Relaxed point defects in Y4Al2O9 (P21/c)

Each is one defect in a periodic cell, named by the atoms that it adds and removes. Nearby atoms may have rearranged, and its site needn't be the most stable one. Unless it was free, the lattice is the bulk crystal's, which may come from another functional.

One interstitial O atom (Al16O73Y32, charge -1, atomic moments summing to 0.9 μB), loosely relaxed in r2SCAN:
121
Lattice="-3.8337 0 -10.5588 7.373 -10.4701 0.0005 -7.373 -10.4701 -0.0005" pbc="T T T"
O -4.432 -13.265 -10.354
O -4.441 -2.802 -10.357
O -8.679 -13.308 -10.169
O -1.286 -13.288 -10.16
Y -6.558 -11.816 -9.906
Y 0.812 -11.809 -9.898
Y -2.934 -1.28 -9.675
Y -2.934 -11.747 -9.634
O -8.376 -10.558 -9.429
O -0.993 -10.552 -9.42
O -4.799 -10.461 -9.405
O 2.592 -10.417 -9.437
Al -6.607 -7.14 -9.371
O -1.122 -7.752 -9.291
O -8.352 -7.741 -9.332
O -4.726 -7.512 -9.331
Al 0.51 -7.109 -9.343
Al -2.613 -17.598 -9.218
Al -2.86 -7.179 -9.156
O -2.799 -15.896 -8.97
O -6.662 -15.916 -8.846
O -2.798 -5.458 -8.818
O -6.657 -5.448 -8.84
Y -4.684 -14.734 -8.532
Y -4.69 -4.284 -8.518
Y -1.069 -14.584 -8.303
Y -1.096 -4.102 -8.291
O -6.347 -13.228 -8.12
O 1.032 -13.223 -8.115
O 1.096 -8.007 -7.958
O -3.173 -13.278 -7.89
O -3.179 -2.773 -7.895
O -6.402 -8.03 -7.818
O -3.057 -18.446 -7.737
O -2.941 -8.04 -7.565
Y -8.345 -9.315 -7.547
Y -0.979 -9.316 -7.523
Y -4.737 -9.425 -7.362
Y 2.631 -9.469 -7.339
O -2.817 -10.712 -7.055
O 4.566 -10.671 -6.989
O -6.598 -10.656 -6.911
O 0.786 -10.666 -6.908
Al -6.739 -12.355 -6.639
Al 0.633 -12.364 -6.627
O -1.009 -12.97 -6.522
Al -2.653 -12.353 -6.5
O -1.013 -2.484 -6.514
Al -2.658 -1.865 -6.492
O -1.076 -15.772 -6.41
O -4.64 -15.648 -6.416
O -1.036 -5.292 -6.4
O -4.674 -5.167 -6.385
Y 0.878 -6.502 -6.19
Y -6.529 -6.496 -6.146
Y -2.876 -17.054 -5.931
Y -2.866 -6.53 -5.943
O -0.798 -18.511 -5.659
O -0.698 -8.046 -5.643
O -4.998 -7.998 -5.493
O 2.417 -8.003 -5.51
O -6.213 -12.935 -5.083
O 1.142 -12.935 -5.062
O -3.051 -12.897 -4.884
O -3.066 -2.415 -4.883
Y -0.964 -14.355 -4.632
Y -0.942 -3.881 -4.635
Y -4.693 -14.438 -4.398
Y 2.657 -14.43 -4.367
O 0.828 -5.291 -4.173
Al -1.188 -19.088 -4.062
O 0.797 -15.757 -4.133
O -2.771 -15.637 -4.133
Al -1.183 -8.626 -4.071
O -2.815 -7.96 -4.074
O -2.765 -5.128 -4.146
O -2.819 -18.45 -4.043
Al -4.453 -8.586 -3.957
Al 2.92 -8.596 -3.953
O -4.574 -10.288 -3.661
O -1.064 -10.329 -3.72
O 2.775 -10.295 -3.675
O -8.416 -10.292 -3.6
Y -6.455 -11.465 -3.234
Y 0.886 -11.441 -3.209
Y -2.837 -11.605 -3.013
Y 4.51 -11.618 -3.013
O -0.748 -12.976 -2.823
O -0.74 -2.506 -2.83
O -0.675 -18.195 -2.647
O -4.938 -12.944 -2.622
O 2.426 -12.912 -2.603
O -0.674 -7.758 -2.639
O -4.892 -7.727 -2.491
O 2.529 -7.73 -2.478
Y -2.761 -16.871 -2.264
Y -2.77 -6.385 -2.3
Y 0.865 -6.245 -2.102
Y 0.846 -16.712 -2.04
O 2.788 -15.486 -1.757
O 2.807 -5.038 -1.731
O -1.033 -15.54 -1.596
O -1.018 -5.076 -1.619
Al -1.148 -3.368 -1.35
Al -1.15 -13.833 -1.341
Al -4.421 -13.848 -1.216
Al 2.947 -13.834 -1.211
O -2.785 -13.213 -1.222
O 4.59 -13.215 -1.233
O -6.445 -10.547 -1.137
O 0.909 -10.504 -1.102
O -2.789 -10.395 -1.133
O 4.548 -10.399 -1.143
Y -0.898 -19.675 -0.868
Y -4.631 -9.106 -0.661
Y -0.916 -9.099 -0.723
Y 2.711 -9.113 -0.643
O -2.727 -7.683 -0.529
O 4.787 -7.666 -0.385
O 0.793 -7.656 -0.324
O 0.646 -18.182 -0.2

One interstitial Y atom (Al16O72Y33, charge +3), relaxed in r2SCAN:
121
Lattice="-3.8337 0 -10.5588 7.373 -10.4701 0.0005 -7.373 -10.4701 -0.0005" pbc="T T T"
Y -4.67 -5.611 -10.357
O -4.443 -13.166 -10.344
O -4.404 -3.218 -10.34
O -8.735 -13.419 -10.192
O -1.264 -13.247 -10.134
Y 0.738 -11.79 -9.883
Y -6.532 -11.725 -9.864
Y -2.962 -1.401 -9.79
Y -2.938 -11.681 -9.627
O -8.489 -10.614 -9.457
O -8.411 -7.773 -9.469
O -0.989 -10.513 -9.414
O 2.587 -10.541 -9.443
O -4.767 -10.323 -9.447
O -1.036 -7.719 -9.37
Al 0.62 -7.121 -9.392
Al -2.678 -17.616 -9.266
Al -6.859 -7.072 -9.265
O -2.766 -15.893 -9.057
Al -2.607 -7.103 -9.109
O -6.428 -5.37 -8.937
O -6.632 -15.947 -8.809
O -3.033 -5.417 -8.797
Y -4.665 -14.718 -8.585
Y -1.133 -14.508 -8.256
Y -1.029 -4.051 -8.293
O -6.378 -13.255 -8.165
O 0.949 -13.123 -8.05
O 1.12 -8.053 -8
O -3.142 -13.266 -7.888
O -6.32 -7.94 -7.874
Y -4.73 -3.971 -7.912
O -3.131 -2.596 -7.854
O -3.05 -18.444 -7.768
O -3.046 -7.992 -7.686
Y -8.392 -9.334 -7.565
Y -0.957 -9.321 -7.521
Y 2.657 -9.493 -7.34
Y -4.759 -9.448 -7.331
O -6.619 -10.679 -7.085
O -2.821 -10.68 -7.065
O 0.75 -10.598 -6.806
Al -6.724 -12.358 -6.686
O 4.619 -10.553 -6.741
O -1.004 -15.796 -6.452
O -4.598 -15.637 -6.487
O -1.041 -12.947 -6.451
Al -2.674 -12.315 -6.479
Al 0.569 -12.286 -6.538
O -1.097 -5.311 -6.468
O -0.985 -2.49 -6.495
Al -2.588 -1.771 -6.403
Y 0.906 -6.478 -6.306
O -4.678 -5.221 -6.186
Y -2.873 -17.054 -5.952
Y -6.533 -6.576 -5.986
Y -2.844 -6.591 -5.91
O -0.792 -18.562 -5.679
O -0.76 -8.006 -5.68
O 2.408 -7.973 -5.53
O -5.034 -8.126 -5.44
O 1.185 -12.973 -5.063
O -6.138 -12.854 -5.139
O -3.082 -12.808 -4.859
O -3.05 -2.482 -4.868
Y -0.975 -3.911 -4.67
Y -0.934 -14.36 -4.607
Y -4.655 -14.384 -4.484
O 0.855 -5.265 -4.307
O -2.747 -15.609 -4.173
Y 2.657 -14.464 -4.207
Al -1.194 -19.084 -4.067
O 0.779 -15.772 -4.052
Al -1.168 -8.62 -4.092
O -2.824 -8.009 -4.071
O -2.743 -5.187 -4.132
O -2.815 -18.424 -4.047
Al 2.94 -8.614 -4.001
Al -4.462 -8.604 -3.884
O 2.785 -10.308 -3.72
O -1.038 -10.282 -3.594
O -8.416 -10.255 -3.508
O -4.595 -10.254 -3.42
Y -6.452 -11.491 -3.303
Y 0.909 -11.443 -3.217
Y 4.5 -11.598 -3.051
Y -2.83 -11.605 -2.974
O -0.75 -2.462 -2.914
O -0.75 -12.961 -2.819
O -0.637 -18.157 -2.683
O -0.673 -7.708 -2.674
O -4.964 -12.984 -2.639
O 2.443 -12.87 -2.557
O 2.515 -7.799 -2.49
O -4.809 -7.68 -2.411
Y -2.837 -6.445 -2.372
Y 0.993 -6.28 -2.405
Y -2.71 -16.84 -2.293
Y 0.827 -16.686 -1.959
O 2.828 -15.444 -1.783
O 2.822 -5.08 -1.757
O -0.96 -5.009 -1.839
O -1.042 -15.503 -1.524
Al -1.129 -3.285 -1.451
Al -1.162 -13.782 -1.319
Al -4.412 -13.879 -1.243
Al 2.971 -13.803 -1.179
O 4.626 -13.187 -1.217
O -2.804 -13.146 -1.195
O -6.505 -10.642 -1.16
O 0.952 -10.425 -1.108
O 4.512 -10.419 -1.143
O -2.801 -10.27 -1.089
Y -0.932 -19.725 -0.951
Y -0.874 -9.15 -0.874
Y -4.805 -9.275 -0.746
Y 2.798 -9.144 -0.684
O 4.826 -7.686 -0.444
O -2.266 -7.291 -0.286
O 0.587 -18.257 -0.224
O 0.506 -7.359 -0.146

One interstitial Y atom (Al16O72Y33, charge +2, atomic moments summing to 0.7 μB), loosely relaxed in r2SCAN:
121
Lattice="-3.8337 0 -10.5588 7.373 -10.4701 0.0005 -7.373 -10.4701 -0.0005" pbc="T T T"
O -4.407 -3.143 -10.351
O -4.448 -13.173 -10.336
O -8.716 -13.411 -10.21
O -1.292 -13.251 -10.161
Y -4.692 -5.543 -10.241
Y 0.744 -11.799 -9.899
Y -6.529 -11.728 -9.864
Y -2.948 -1.4 -9.812
Y -2.937 -11.689 -9.625
O -8.473 -10.614 -9.468
O 2.592 -10.538 -9.45
O -8.435 -7.804 -9.464
O -0.989 -10.524 -9.418
O -4.767 -10.327 -9.438
O -1.026 -7.746 -9.379
Al 0.627 -7.133 -9.389
Al -2.695 -17.626 -9.267
Al -6.893 -7.078 -9.269
Al -2.588 -7.105 -9.112
O -2.784 -15.906 -9.045
O -6.554 -5.378 -8.904
O -6.619 -15.96 -8.809
O -2.939 -5.421 -8.771
Y -4.667 -14.721 -8.575
Y -1.116 -14.519 -8.271
Y -1.049 -4.042 -8.294
O -6.379 -13.252 -8.163
O 0.881 -13.134 -8.112
O 1.121 -8.064 -7.995
O -3.158 -13.259 -7.885
O -6.321 -7.95 -7.89
Y -4.716 -3.894 -7.885
O -2.979 -2.633 -7.939
O -3.064 -18.455 -7.766
O -3.039 -8.001 -7.69
Y -8.4 -9.351 -7.57
Y -0.95 -9.341 -7.519
Y 2.651 -9.517 -7.335
Y -4.759 -9.447 -7.328
O -6.62 -10.68 -7.086
O -2.818 -10.684 -7.053
O 0.751 -10.623 -6.813
O 4.612 -10.581 -6.77
Al -6.72 -12.358 -6.682
O -4.603 -15.638 -6.475
O -1.029 -12.958 -6.474
Al -2.658 -12.325 -6.479
Al 0.613 -12.324 -6.548
O -1.073 -5.307 -6.453
O -0.972 -2.483 -6.454
O -1.022 -15.797 -6.44
Al -2.611 -1.806 -6.43
Y 0.907 -6.482 -6.298
O -4.677 -5.285 -6.215
Y -2.872 -17.054 -5.954
Y -6.535 -6.575 -6.011
Y -2.837 -6.575 -5.926
O -0.81 -18.565 -5.691
O -0.752 -8.016 -5.682
O 2.403 -7.983 -5.527
O -5.068 -8.154 -5.436
O -6.1 -12.842 -5.143
O 1.068 -12.957 -4.979
O -3.056 -12.824 -4.854
O -3.016 -2.475 -4.854
Y -0.967 -3.906 -4.663
Y -0.937 -14.341 -4.609
Y -4.653 -14.398 -4.472
Y 2.651 -14.432 -4.292
O 0.858 -5.27 -4.278
O -2.753 -15.619 -4.168
Al -1.195 -19.082 -4.073
O 0.782 -15.765 -4.072
Al -1.175 -8.612 -4.092
O -2.827 -7.991 -4.084
O -2.74 -5.171 -4.137
O -2.822 -18.431 -4.04
Al 2.928 -8.607 -3.99
Al -4.458 -8.597 -3.886
O 2.777 -10.303 -3.707
O -1.046 -10.275 -3.6
O -8.409 -10.251 -3.511
O -4.58 -10.25 -3.42
Y -6.441 -11.485 -3.312
Y 0.893 -11.444 -3.207
Y 4.498 -11.598 -3.057
Y -2.821 -11.604 -2.97
O -0.73 -2.46 -2.909
O -0.763 -12.95 -2.798
O -0.636 -18.151 -2.694
O -0.681 -7.704 -2.671
O -4.949 -12.975 -2.643
O 2.447 -12.875 -2.582
O 2.501 -7.79 -2.481
O -4.803 -7.678 -2.41
Y -2.83 -6.419 -2.364
Y -2.711 -16.84 -2.295
Y 0.969 -6.264 -2.349
Y 0.839 -16.675 -1.984
O 2.825 -15.458 -1.761
O 2.831 -5.074 -1.762
O -0.966 -5.007 -1.782
O -1.039 -15.504 -1.53
Al -1.13 -3.279 -1.45
Al -4.403 -13.876 -1.251
Al -1.162 -13.786 -1.31
Al 2.963 -13.807 -1.201
O 4.618 -13.188 -1.233
O -2.798 -13.145 -1.193
O -6.491 -10.625 -1.179
O 4.516 -10.412 -1.155
O 0.943 -10.412 -1.096
O -2.791 -10.264 -1.089
Y -0.924 -19.725 -0.96
Y -4.793 -9.271 -0.752
Y -0.879 -9.124 -0.847
Y 2.799 -9.154 -0.687
O 4.835 -7.688 -0.446
O -2.279 -7.276 -0.275
O 0.58 -18.246 -0.237
O 0.488 -7.334 -0.129

One interstitial Al atom (Al17O72Y32, charge +3), loosely relaxed in r2SCAN:
121
Lattice="-3.8337 0 -10.5588 7.373 -10.4701 0.0005 -7.373 -10.4701 -0.0005" pbc="T T T"
Al -4.746 -6.125 -10.402
O -4.426 -13.197 -10.343
O -8.75 -13.358 -10.18
O -4.543 -2.754 -10.241
O -1.288 -13.271 -10.147
Y 0.822 -11.847 -9.89
Y -6.519 -11.716 -9.867
Y -2.923 -11.683 -9.66
Y -2.963 -1.295 -9.646
O -4.759 -10.33 -9.479
O -8.395 -7.724 -9.477
O -1.105 -7.672 -9.457
O -8.413 -10.555 -9.442
O -0.979 -10.518 -9.425
O 2.57 -10.42 -9.408
Al 0.56 -7.091 -9.404
Al -2.667 -17.595 -9.252
Al -6.799 -7.129 -9.319
O -6.114 -5.501 -9.282
Al -2.707 -7.122 -9.206
O -3.377 -5.497 -9.249
O -2.794 -15.881 -9.004
O -6.653 -15.903 -8.871
Y -4.688 -14.721 -8.573
Y -0.99 -3.976 -8.295
Y -1.22 -14.439 -8.235
Y -4.731 -4.071 -8.182
O -6.374 -13.235 -8.131
O 0.888 -13.23 -8.055
O 1.042 -8.007 -7.986
O -3.157 -13.245 -7.872
O -6.339 -7.927 -7.864
O -3.074 -2.761 -7.855
O -3.036 -18.442 -7.757
O -3.052 -7.924 -7.707
Y -8.374 -9.324 -7.558
Y -0.966 -9.313 -7.558
Y -4.75 -9.429 -7.358
Y 2.619 -9.46 -7.348
O -6.587 -10.652 -7.031
O -2.828 -10.646 -7.042
O 4.564 -10.649 -6.953
O 0.744 -10.635 -6.853
Al -6.708 -12.327 -6.644
Al 0.571 -12.327 -6.566
O -0.974 -15.804 -6.493
O -4.635 -15.649 -6.46
Al -2.695 -12.285 -6.463
O -1.136 -5.311 -6.518
O -0.973 -2.45 -6.495
O -1.064 -12.925 -6.421
Al -2.614 -1.829 -6.443
O -4.665 -5.222 -6.277
Y 0.872 -6.494 -6.24
Y -6.52 -6.589 -5.969
Y -2.868 -17.055 -5.946
Y -2.864 -6.61 -5.874
O -0.798 -18.578 -5.66
O -0.784 -8.03 -5.681
O 2.386 -7.992 -5.508
O -4.987 -8.105 -5.448
O 1.173 -12.965 -5.062
O -6.187 -12.891 -5.092
O -3.126 -12.808 -4.863
O -3.026 -2.471 -4.868
Y -0.958 -3.877 -4.683
Y -0.931 -14.37 -4.606
Y -4.671 -14.404 -4.446
Y 2.673 -14.461 -4.288
O -2.742 -15.622 -4.183
O 0.814 -5.27 -4.235
Al -1.205 -19.135 -4.056
O 0.797 -15.772 -4.079
Al -1.164 -8.595 -4.074
O -2.706 -5.179 -4.085
O -2.822 -18.443 -4.04
Al 2.922 -8.606 -3.965
O -2.827 -8.016 -4.034
Al -4.463 -8.621 -3.88
O -8.431 -10.335 -3.56
O 2.81 -10.304 -3.645
O -1.014 -10.226 -3.457
O -4.636 -10.274 -3.442
Y -6.479 -11.541 -3.217
Y 0.925 -11.474 -3.236
Y 4.513 -11.665 -3.004
Y -2.871 -11.628 -2.969
O -0.77 -12.962 -2.831
O -0.688 -2.658 -2.787
O -0.631 -18.212 -2.68
O -0.67 -7.63 -2.701
O -4.913 -12.971 -2.628
O 2.431 -12.926 -2.583
O 2.497 -7.771 -2.462
O -4.81 -7.692 -2.408
Y -2.713 -16.852 -2.288
Y -2.848 -6.437 -2.322
Y 0.977 -6.233 -2.274
Y 0.822 -16.706 -1.977
O 2.793 -15.499 -1.751
O 2.854 -5.054 -1.751
O -1.037 -15.508 -1.57
Al -1.156 -13.793 -1.322
O -0.923 -5.141 -1.317
Al -1.13 -3.375 -1.251
Al -4.407 -13.859 -1.212
Al 2.945 -13.85 -1.187
O 4.598 -13.273 -1.237
O -2.79 -13.155 -1.168
O -6.495 -10.616 -1.109
O 0.992 -10.499 -1.121
O 4.558 -10.46 -1.131
O -2.836 -10.318 -1.107
Y -0.867 -9.265 -1.029
Y -0.926 -19.707 -0.888
Y -4.792 -9.266 -0.742
Y 2.827 -9.202 -0.712
O 4.819 -7.69 -0.434
O -2.208 -7.444 -0.325
O 0.588 -18.218 -0.21
O 0.343 -7.484 -0.186

O in place of one Y atom (Al16O73Y31, charge +1, atomic moments summing to 1.7 μB), loosely relaxed in r2SCAN:
120
Lattice="-3.8337 0 -10.5588 7.373 -10.4701 0.0005 -7.373 -10.4701 -0.0005" pbc="T T T"
O -4.453 -13.245 -10.353
O -4.473 -2.767 -10.339
O -8.652 -13.275 -10.14
O -1.246 -13.209 -10.1
Y -6.559 -11.798 -9.917
Y 0.999 -11.94 -9.743
O -0.913 -10.447 -9.731
Y -2.88 -1.265 -9.677
Y -3.011 -11.786 -9.593
O 2.604 -10.418 -9.5
O -8.352 -10.533 -9.424
O -4.795 -10.406 -9.415
Al 0.592 -7.099 -9.364
O -8.41 -7.738 -9.282
O -1.042 -7.685 -9.333
Al -6.777 -7.104 -9.35
Al -2.674 -17.598 -9.215
Al -2.665 -7.113 -9.197
O -2.828 -15.889 -9.016
O -6.636 -5.441 -8.866
O -6.64 -15.92 -8.773
O -2.78 -5.428 -8.802
Y -4.707 -14.744 -8.51
Y -4.658 -4.304 -8.495
Y -1.097 -14.628 -8.293
Y -1.059 -4.09 -8.267
O 1.033 -13.322 -8.084
O -6.338 -13.194 -8.113
O -3.172 -13.302 -7.893
O -6.229 -8.002 -7.949
O 1.083 -8.019 -7.943
O -3.195 -2.753 -7.899
O -3.114 -18.44 -7.738
O -3.042 -8.001 -7.709
Y -0.964 -9.202 -7.587
Y -8.338 -9.327 -7.538
Y -4.733 -9.466 -7.322
Y 2.625 -9.462 -7.343
O -2.694 -10.751 -7.243
O 0.692 -10.753 -7.227
O 4.574 -10.659 -7.005
O -6.606 -10.643 -6.868
Al 0.603 -12.399 -6.654
Al -6.748 -12.351 -6.621
O -1.011 -13.04 -6.503
Al -2.627 -12.364 -6.521
O -1.018 -2.49 -6.504
Al -2.654 -1.857 -6.504
O -1.089 -15.838 -6.414
O -4.639 -15.664 -6.398
O -1.044 -5.302 -6.382
O -4.675 -5.181 -6.389
Y 0.879 -6.492 -6.17
Y -6.516 -6.53 -6.149
Y -2.878 -6.531 -5.956
Y -2.908 -17.086 -5.894
O -0.749 -8.078 -5.71
O -0.767 -18.582 -5.644
O 2.39 -8.05 -5.509
O -4.983 -8.009 -5.497
O -6.232 -12.924 -5.061
O 1.196 -12.868 -5.102
O -3.086 -12.855 -4.911
O -3.081 -2.376 -4.885
Y -0.996 -14.429 -4.602
Y -0.929 -3.911 -4.6
Y -4.712 -14.43 -4.39
Y 2.653 -14.431 -4.389
O 0.821 -15.747 -4.154
O 0.822 -5.281 -4.151
O -2.801 -5.13 -4.151
O -2.798 -15.642 -4.12
Al -1.187 -8.614 -4.096
O -2.81 -7.944 -4.088
Al -1.196 -19.074 -4.023
O -2.832 -18.472 -4.023
Al -4.446 -8.562 -3.937
Al 2.883 -8.579 -3.907
O -4.588 -10.269 -3.668
O -1.056 -10.312 -3.726
O 2.741 -10.297 -3.702
O -1.125 -20.698 -3.333
Y 0.874 -11.483 -3.315
Y -6.457 -11.463 -3.213
Y 4.435 -11.631 -3.088
Y -2.849 -11.601 -3.032
O -0.765 -12.972 -2.865
O -0.778 -2.46 -2.846
O -0.618 -18.14 -2.673
O -0.669 -7.749 -2.664
O -4.956 -12.938 -2.604
O 2.439 -12.909 -2.612
O -4.834 -7.688 -2.459
O 2.476 -7.588 -2.547
Y -2.76 -6.363 -2.277
Y -2.842 -16.895 -2.21
Y 0.858 -16.654 -2.031
Y 0.866 -6.252 -2.016
O 2.83 -15.442 -1.668
O -1.06 -5.008 -1.658
O -1.025 -15.504 -1.646
O 2.797 -5.028 -1.628
Al -1.154 -13.809 -1.363
Al -1.167 -3.312 -1.361
Al -4.418 -13.827 -1.193
Al 2.962 -13.768 -1.173
O -2.784 -13.179 -1.232
O 4.593 -13.061 -1.205
O -2.797 -10.37 -1.157
O 0.696 -10.779 -1.135
O -6.388 -10.524 -1.121
O 4.24 -10.267 -0.974
Y -0.814 -19.584 -0.901
Y -0.906 -9.129 -0.838
Y -4.617 -9.107 -0.666
O 3.04 -9.874 -0.446
O -2.598 -7.654 -0.414
O 5.105 -7.523 -0.335
O 0.71 -18.194 -0.232
O 0.364 -7.492 -0.115

O in place of one Y atom (Al16O73Y31, charge -1), loosely relaxed in r2SCAN:
120
Lattice="-3.8337 0 -10.5588 7.373 -10.4701 0.0005 -7.373 -10.4701 -0.0005" pbc="T T T"
O -4.464 -13.3 -10.357
O -4.465 -2.779 -10.344
O -8.657 -13.283 -10.137
O -1.274 -13.274 -10.131
Y -6.543 -11.797 -9.927
Y 0.987 -11.901 -9.787
Y -2.981 -11.744 -9.767
O -0.85 -10.476 -9.698
Y -2.883 -1.258 -9.676
O -8.351 -10.541 -9.415
O -4.816 -10.418 -9.375
O 2.646 -10.426 -9.43
O -8.405 -7.738 -9.25
Al -6.77 -7.106 -9.349
Al 0.595 -7.081 -9.346
Al -2.666 -17.591 -9.193
O -1.046 -7.605 -9.243
Al -2.689 -7.095 -9.195
O -2.825 -15.888 -8.979
O -6.635 -5.445 -8.841
O -6.625 -15.906 -8.718
O -2.797 -5.41 -8.748
Y -4.688 -14.713 -8.506
Y -4.67 -4.278 -8.477
Y -1.112 -14.586 -8.285
Y -1.053 -4.094 -8.258
O 1.012 -13.291 -8.087
O -6.339 -13.178 -8.104
O -6.219 -8.01 -7.955
O 1.13 -8.028 -7.955
O -3.154 -13.263 -7.92
O -3.215 -2.719 -7.883
O -3.111 -18.445 -7.725
O -3.082 -8 -7.711
Y -0.96 -9.203 -7.635
Y -8.338 -9.325 -7.526
Y -4.724 -9.487 -7.312
Y 2.627 -9.479 -7.295
O -2.691 -10.707 -7.187
O 0.71 -10.73 -7.151
O 4.601 -10.648 -6.95
O -6.622 -10.638 -6.838
Al 0.602 -12.382 -6.629
Al -6.76 -12.346 -6.611
O -1.016 -13.025 -6.486
Al -2.629 -12.337 -6.534
O -1.024 -2.502 -6.507
Al -2.653 -1.852 -6.474
O -1.096 -15.823 -6.415
O -4.633 -15.645 -6.391
O -1.043 -5.288 -6.373
O -4.683 -5.162 -6.391
Y -6.517 -6.517 -6.18
Y 0.886 -6.486 -6.195
Y -2.882 -6.522 -5.987
Y -2.909 -17.083 -5.888
O -0.774 -18.547 -5.659
O -0.748 -8.052 -5.732
O -5.013 -8.005 -5.495
O 2.411 -8.022 -5.503
O -6.243 -12.929 -5.057
O 1.192 -12.891 -5.089
O -3.12 -12.85 -4.933
O -3.071 -2.396 -4.864
Y -0.993 -14.434 -4.591
Y -0.94 -3.911 -4.578
Y -4.722 -14.433 -4.388
Y 2.649 -14.424 -4.374
O 0.818 -15.77 -4.167
O 0.81 -5.278 -4.157
O -2.802 -5.148 -4.161
Al -1.186 -19.105 -4.051
O -2.813 -15.646 -4.112
Al -1.192 -8.627 -4.133
O -2.816 -7.952 -4.119
O -2.815 -18.48 -4.014
Al -4.452 -8.57 -3.954
Al 2.889 -8.579 -3.902
O -1.09 -10.333 -3.813
O -4.593 -10.276 -3.697
O 2.748 -10.299 -3.731
O -8.481 -10.3 -3.524
Y -6.468 -11.454 -3.223
Y 0.85 -11.445 -3.213
Y 4.431 -11.606 -3.052
Y -2.844 -11.6 -3.044
O -0.804 -12.974 -2.891
O -0.756 -2.466 -2.823
O -0.58 -18.237 -2.669
O -0.67 -7.786 -2.684
O -4.965 -12.943 -2.6
O 2.431 -12.914 -2.602
O 2.482 -7.56 -2.576
O -4.829 -7.708 -2.47
Y -2.758 -6.395 -2.297
Y -2.881 -16.912 -2.205
Y 0.844 -16.688 -2.055
Y 0.856 -6.29 -2.003
O -1.016 -15.499 -1.733
O 2.813 -15.471 -1.722
O -1.068 -5.023 -1.696
O 2.782 -5.032 -1.603
Al -1.161 -13.815 -1.382
Al -1.166 -3.336 -1.36
Al -4.425 -13.829 -1.191
Al 2.961 -13.809 -1.191
O -2.792 -13.185 -1.234
O 4.591 -13.132 -1.207
O 0.526 -10.813 -1.161
O -2.819 -10.368 -1.163
O -6.414 -10.517 -1.123
O 4.495 -10.342 -1.007
Y -0.849 -19.563 -0.824
Y -0.866 -9.159 -0.813
Y -4.618 -9.093 -0.65
O 3.211 -9.832 -0.468
O -2.645 -7.654 -0.423
O -2.24 -17.908 -0.319
O 0.732 -18.171 -0.218
O 0.303 -7.437 -0.09

O in place of one Y atom (Al16O73Y31, charge -3), loosely relaxed in r2SCAN:
120
Lattice="-3.8337 0 -10.5588 7.373 -10.4701 0.0005 -7.373 -10.4701 -0.0005" pbc="T T T"
O -4.528 -13.292 -10.364
O -4.417 -2.785 -10.391
O -1.472 -13.436 -10.289
O -8.641 -13.261 -10.147
Y 0.868 -11.752 -9.978
Y -6.532 -11.789 -9.936
Y -2.946 -11.761 -9.86
O -1.004 -10.399 -9.703
Y -2.919 -1.248 -9.678
O -8.361 -10.523 -9.436
O -4.775 -10.416 -9.397
Al -6.771 -7.056 -9.376
O 2.619 -10.415 -9.349
O -8.397 -7.71 -9.271
Al 0.591 -7.087 -9.328
Al -2.651 -17.537 -9.197
O -1.043 -7.604 -9.212
Al -2.682 -7.096 -9.21
O -2.814 -15.841 -8.919
O -6.655 -5.379 -8.897
O -2.812 -5.406 -8.766
O -6.607 -15.908 -8.696
O -0.996 -11.411 -8.571
Y -4.68 -14.665 -8.488
Y -4.69 -4.207 -8.512
Y -1.097 -14.451 -8.314
Y -1.065 -4.078 -8.273
O -6.369 -13.173 -8.122
O 1.066 -13.18 -8.109
O -6.218 -7.951 -7.981
O 1.148 -8.038 -7.952
O -3.234 -13.125 -7.887
O -3.16 -2.728 -7.905
O -3.088 -18.421 -7.739
O -3.106 -7.996 -7.738
Y -8.35 -9.304 -7.55
Y -0.979 -9.303 -7.589
Y -4.737 -9.467 -7.308
Y 2.644 -9.471 -7.243
O 4.619 -10.656 -6.985
O -6.638 -10.624 -6.915
O 0.82 -10.598 -6.709
O -2.845 -10.542 -6.713
Al -6.759 -12.323 -6.627
Al 0.609 -12.318 -6.636
O -1.09 -15.744 -6.461
O -1.032 -12.944 -6.509
Al -2.656 -12.255 -6.476
O -1.007 -2.503 -6.496
Al -2.636 -1.853 -6.48
O -4.635 -15.611 -6.397
O -1.042 -5.275 -6.399
O -4.678 -5.162 -6.425
Y -6.531 -6.478 -6.211
Y 0.888 -6.481 -6.227
Y -2.865 -6.522 -6.039
Y -2.88 -17.055 -5.9
O -0.822 -18.46 -5.721
O -0.748 -8.021 -5.738
O -5.084 -8.016 -5.485
O 2.464 -7.94 -5.5
O 1.117 -13.001 -5.106
O -6.19 -12.886 -5.088
O -3.059 -12.912 -4.885
O -3.082 -2.45 -4.907
Y -0.981 -14.373 -4.643
Y -0.962 -3.911 -4.592
Y -4.716 -14.427 -4.402
Y 2.648 -14.447 -4.383
O 0.787 -15.798 -4.204
Al -1.206 -8.629 -4.16
O -2.833 -7.964 -4.163
O 0.81 -5.267 -4.176
O -2.782 -5.176 -4.208
Al -1.161 -19.151 -4.136
O -2.806 -15.656 -4.111
O -2.778 -18.49 -3.993
O -8.412 -10.404 -3.956
Al -4.462 -8.59 -3.974
Al 2.916 -8.565 -3.916
O -1.099 -10.322 -3.793
O 2.764 -10.282 -3.79
O -4.602 -10.287 -3.665
Y 0.877 -11.437 -3.299
Y -6.499 -11.442 -3.231
Y -2.837 -11.589 -3.053
Y 4.504 -11.562 -3.055
O -0.777 -12.978 -2.884
O -0.779 -2.472 -2.844
O -0.499 -18.394 -2.711
O 2.448 -12.895 -2.672
O -0.693 -7.774 -2.71
O -5.005 -12.961 -2.61
O 2.478 -7.553 -2.594
O -4.802 -7.726 -2.481
Y -2.756 -6.413 -2.348
Y -2.899 -16.917 -2.207
Y 0.821 -16.747 -2.121
Y 0.845 -6.282 -2.029
O 2.776 -15.496 -1.917
O -1.019 -15.526 -1.724
O -1.061 -5.031 -1.746
O 2.776 -5.037 -1.588
Al -1.173 -13.833 -1.397
Al -1.175 -3.346 -1.375
Al 2.921 -13.868 -1.301
O -2.806 -13.186 -1.279
O 0.554 -10.78 -1.251
Al -4.441 -13.821 -1.202
O 4.553 -13.265 -1.192
O 4.958 -10.546 -1.226
O -2.81 -10.358 -1.161
O -6.41 -10.498 -1.114
Y -0.884 -19.588 -0.761
Y -0.845 -9.164 -0.834
Y -4.631 -9.083 -0.66
O -2.632 -7.626 -0.442
O 5.103 -7.423 -0.319
O 0.75 -18.1 -0.227
O 0.327 -7.432 -0.123
